Relaxed crystal structures

Li4SrLa15Co4O32 (C2), relaxed in r2SCAN+U:
{"group": "C2", "cell": {"a": 11.876, "b": 12.926, "c": 10.615, "beta": 116.55}, "sites": [["Li", "4c", 0.2483, -0.0038, 0.1247], ["Li", "4c", 0.2492, 0, 0.6241], ["Sr", "2a", 0, 0.862, 0], ["La", "2a", 0, 0.1353, 0], ["La", "2b", 0, 0.1385, 0.5], ["La", "2b", 0, 0.8639, 0.5], ["La", "4c", -0.0002, 0.3646, 0.7479], ["La", "4c", 0.0016, 0.6387, 0.2532], ["La", "4c", 0.2474, 0.1401, 0.8746], ["La", "4c", 0.2466, 0.8645, 0.8749], ["La", "4c", 0.2476, 0.8636, 0.3724], ["La", "4c", 0.2493, 0.1405, 0.3735], ["Co", "2a", 0, 0.5016, 0], ["Co", "2b", 0, 0.5018, 0.5], ["Co", "4c", 0.0003, 0.002, 0.2494], ["O", "2a", 0, 0.3439, 0], ["O", "2a", 0, 0.656, 0], ["O", "2b", 0, 0.3223, 0.5], ["O", "2b", 0, 0.6795, 0.5], ["O", "4c", -0.0007, 0.8216, 0.2545], ["O", "4c", 0.0021, 0.1816, 0.2477], ["O", "4c", 0.1217, 0.5011, 0.1822], ["O", "4c", 0.121, 0.502, 0.9383], ["O", "4c", 0.1218, 0.0027, 0.4335], ["O", "4c", 0.122, 0.0034, 0.6885], ["O", "4c", 0.1226, 0.5015, 0.439], ["O", "4c", 0.1219, 0.5025, 0.6841], ["O", "4c", 0.1225, 0.0037, 0.1889], ["O", "4c", 0.1228, 0.0045, 0.9337], ["O", "4c", 0.2429, 0.3212, 0.8715], ["O", "4c", 0.2458, 0.184, 0.1225], ["O", "4c", 0.2479, 0.6821, 0.3731], ["O", "4c", 0.2485, 0.8225, 0.6239]]}

SrCoO2 (I-42d), relaxed in r2SCAN+U:
{"group": "I-42d", "cell": {"a": 5.763, "c": 6.792}, "sites": [["Co", "4a", 0, 0, 0], ["Sr", "4b", 0, 0, 0.5], ["O", "8d", 0.1862, 0.25, 0.125]]}

LaCoO3 (Pnma), relaxed in r2SCAN+U:
{"group": "Pnma", "cell": {"a": 5.442, "b": 7.946, "c": 5.516}, "sites": [["La", "4c", 0.0259, 0.25, 0.9961], ["Co", "4b", 0, 0, 0.5], ["O", "4c", 0.4885, 0.25, 0.0723], ["O", "8d", 0.272, 0.0385, 0.713]]}

Sr2Co2O5 (Pnma), relaxed in r2SCAN+U:
{"group": "Pnma", "cell": {"a": 5.471, "b": 15.639, "c": 5.606}, "sites": [["Sr", "8d", 0.4979, 0.1109, 0.0115], ["Co", "4a", 0, 0, 0], ["Co", "4c", 0.9668, 0.25, 0.9396], ["O", "8d", 0.2621, 0.9937, 0.2653], ["O", "8d", 0.0125, 0.1409, 0.0432], ["O", "4c", 0.626, 0.25, 0.864]]}

CoO (P42/mnm), relaxed in r2SCAN+U:
{"group": "P4_2/mnm", "cell": {"a": 5.585, "c": 3.211}, "sites": [["Co", "4f", 0.1805, 0.1805, 0], ["O", "4g", 0.1791, 0.8209, 0]]}

CoO (P63/mmc), relaxed in r2SCAN+U:
{"group": "P6_3/mmc", "cell": {"a": 2.951, "c": 5.154}, "sites": [["Co", "2a", 0, 0, 0], ["O", "2c", "1/3", "2/3", 0.25]]}

CoO (C2/m), relaxed in r2SCAN+U:
{"group": "C2/m", "cell": {"a": 5.181, "b": 2.998, "c": 14.987, "beta": 90.55}, "sites": [["Co", "2a", 0, 0, 0], ["Co", "2c", 0, 0, 0.5], ["Co", "4i", 0.3288, 0, 0.3359], ["Co", "4i", 0.333, 0, 0.1652], ["O", "4i", 0.005, 0, 0.7496], ["O", "4i", 0.3298, 0, 0.9177], ["O", "4i", 0.3357, 0, 0.5822]]}

Li2CoO3 (Fddd), relaxed in r2SCAN+U:
{"group": "Fddd", "origin": 2, "cell": {"a": 5.658, "b": 8.055, "c": 16.698}, "sites": [["Co", "16g", 0.125, 0.125, 0.7104], ["Li", "16g", 0.125, 0.125, 0.0452], ["Li", "16g", 0.125, 0.125, 0.8767], ["O", "16e", 0.8459, 0.125, 0.125], ["O", "32h", 0.6377, 0.362, 0.0346]]}

LaCoO3 (C2/c), relaxed in HSE06:
{"group": "I2/a", "cell": {"a": 5.379, "b": 5.446, "c": 7.732, "beta": 90.6}, "sites": [["La", "4e", 0.25, 0.2461, 0], ["Co", "4c", 0.75, 0.25, 0.25], ["O", "4e", 0.25, 0.6836, 0], ["O", "8f", 0.0125, 0.0049, 0.2144]]}

Sr2LaCo3O8 (Pbcm), relaxed in r2SCAN+U:
{"group": "Pbcm", "cell": {"a": 5.521, "b": 5.422, "c": 23.318}, "sites": [["La", "4c", 0.7456, 0.25, 0], ["Sr", "8e", 0.7602, 0.248, 0.1556], ["Co", "8e", 0.7497, 0.7504, 0.0838], ["Co", "4d", 0.6908, 0.715, 0.25], ["O", "4c", 0.2864, 0.25, 0], ["O", "8e", 0.0017, -0.0012, 0.0753], ["O", "8e", 0.5001, 0.5001, 0.0857], ["O", "8e", 0.7906, 0.761, 0.1761], ["O", "4d", 0.6188, 0.3713, 0.25]]}

SrCoO2 (Fdd2), relaxed in r2SCAN+U:
{"group": "Fdd2", "cell": {"a": 8.681, "b": 7.412, "c": 6.96}, "sites": [["Co", "8a", 0, 0, 0], ["Sr", "8a", 0, 0, 0.5279], ["O", "16b", 0.2193, 0.0302, 0.0815]]}

CoO (P42/mmc), relaxed in r2SCAN+U:
{"group": "P4_2/mmc", "cell": {"a": 2.97, "c": 5.295}, "sites": [["Co", "2c", 0, 0.5, 0], ["O", "2e", 0, 0, 0.25]]}

CoO (Cccm), relaxed in HSE06:
{"group": "Cccm", "cell": {"a": 3.339, "b": 4.909, "c": 5.397}, "sites": [["Co", "4e", 0.25, 0.25, 0], ["O", "4a", 0, 0, 0.25]]}
